Relaxed surfaces of Cu2MgSiSe2S2 (C2)

Miller indices refer to the conventional cell with roughly a = 7.8 Å, b = 10.6 Å, c = 5.5 Å, beta = 135.0°. A slab's termination, or an adsorbate's site, needn't be the most stable one. Unless it was free, the lattice is the bulk crystal's, which may come from another functional.

A (11-1) slab (6 Cu, 3 Mg, 6 S, 6 Se and 3 Si atoms), relaxed in r2SCAN with the first 8 atoms held:
24
Lattice="5.4702 0 0 2.6852 6.096 0 0 0 28.1345" pbc="T T F"
Cu 5.52 1.447 12.013
Se 4.113 5.631 12.693
Cu 2.785 3.638 13.099
S 4.023 1.842 13.76
Si 2.835 0.143 14.388
Se 6.927 4.522 14.931
Mg 5.57 2.466 15.541
S 1.647 0.671 16.122
Se 1.78 1.916 7.495
Cu 5.484 3.208 8.022
Cu 0.434 0.36 8.63
S 3.9 4.342 8.913
Si 2.721 2.581 9.484
Se 4.15 0.867 10.075
Mg 5.499 4.886 10.753
S 1.561 3.057 11.229
Cu 2.893 5.098 16.893
Se 4.223 3.175 17.536
Cu 2.777 1.266 18.084
S 6.776 5.523 18.493
Si 5.619 3.823 19.288
Se 1.554 2.162 19.934
Mg 3.142 6.014 19.963
S 4.573 4.425 20.966

A (11-1) slab (12 Cu, 6 Mg, 12 S, 12 Se and 6 Si atoms), relaxed in r2SCAN with the first 18 atoms held:
48
Lattice="6.7021 0 0 -2.1557 9.9511 0 0 0 28.8777" pbc="T T F"
Cu 3.569 4.329 12.013
Cu -0.86 9.304 12.013
Se 1.257 3.87 12.693
Se 3.53 8.845 12.693
Cu 4.425 0.931 13.099
Cu -0.004 5.906 13.099
S 2.277 0.551 13.76
S 4.55 5.526 13.76
Si 1.225 2.338 14.388
Si 3.498 7.313 14.388
Se 5.78 1.771 14.931
Se 1.352 6.747 14.931
Mg 4.475 3.86 15.541
Mg 0.046 8.835 15.541
S 2.199 3.199 16.122
S 4.472 8.174 16.122
Cu 5.767 0.262 16.865
Cu 1.339 5.238 16.865
Se -1.135 7.61 7.585
Se 3.48 2.751 7.676
Cu 0.765 8.711 8.083
Cu 2.285 4.441 8.748
Cu -1.99 9.472 8.71
S 0.098 4.611 8.848
S 2.471 9.66 8.972
Si 3.51 1.542 9.481
Si -0.911 6.36 9.491
Se 3.631 5.832 10.113
Se 1.369 0.896 10.163
Mg -0.014 2.981 10.599
Mg 2.283 7.889 10.653
S 4.455 2.318 11.309
S 0.009 7.279 11.272
Se -1.017 4.806 17.599
Se 1.292 9.77 17.595
Cu 4.472 6.892 18.025
Cu 2.322 1.953 18.054
S 0.086 1.529 18.523
S 2.279 6.482 18.553
Si 5.623 3.211 19.244
Si 1.247 8.248 19.309
Mg 1.922 4.402 19.64
Mg 3.944 9.652 19.845
Se -0.964 7.87 19.875
Se 3.597 2.594 20.019
Cu -0.673 5.828 20.738
S 0.001 3.835 21.014
S 2.133 8.857 21.082

A (110) slab (6 Cu, 3 Mg, 6 S, 6 Se and 3 Si atoms), relaxed in r2SCAN with the first 10 atoms held:
24
Lattice="5.4174 0 0 -2.6582 6.1078 0 0 0 28.4151" pbc="T T F"
Cu 0.151 5.911 11.474
Se 4.294 1.669 12.05
Mg 2.86 3.694 12.585
S -1.211 5.583 13.341
Si 0.151 1.129 13.869
Se 1.426 2.909 14.526
Cu 0.202 4.949 15.014
S 4.272 0.56 15.509
Cu 2.91 2.252 16.365
Se -1.022 4.118 16.941
Se 1.748 5.263 7.048
Mg 3.157 1.006 8.106
S -1.277 3.155 8.449
Si 2.808 4.735 8.922
Se 1.298 0.443 9.687
Cu 0.109 2.525 10.1
S 1.523 4.23 10.646
Mg -2.533 6.096 17.475
S 1.506 1.911 18.147
Si 0.215 3.547 18.773
Cu 3.198 1.643 19.489
Se 1.37 5.433 19.5
Cu 3.1 4.189 20.242
S -0.706 2.835 20.576

A (22-1) slab (8 Cu, 4 Mg, 8 S, 8 Se and 4 Si atoms), relaxed in r2SCAN with the first 10 atoms held:
32
Lattice="6.6612 0 0 -0.0432 7.7693 0 0 0 26.6787" pbc="T T F"
Si 1.319 5.927 11.099
Cu 1.434 2.043 11.164
S 1.323 5.86 13.265
Se 4.815 0.182 13.413
S 1.191 2.146 13.484
Se 4.696 3.941 13.554
Mg 2.386 0.124 14.148
Cu 2.336 4.009 14.128
Si 5.818 2.067 14.226
Cu 5.89 5.952 14.291
Se 2.911 0.09 6.932
Se 2.697 3.829 6.982
S 5.748 2.136 7.15
Si 3.74 2.02 7.917
Mg 0.674 0.54 7.956
Cu 0.624 3.472 8.011
Cu 3.051 5.827 8.186
S 3.538 1.943 10.096
Se 0.301 4.057 10.276
Se 0.226 0.012 10.386
S 3.348 6.009 10.408
Cu 4.53 0.131 11.007
Mg 4.521 3.951 11.016
S 5.856 1.996 16.398
S 5.665 6.002 16.428
Se 2.322 4.007 16.62
Cu 0.268 0.054 16.749
Cu 3.629 2.033 16.788
Se 2.546 7.666 16.942
Si 3.783 5.64 17.441
Mg 6.446 4.127 17.675
S 4.561 4.88 19.219
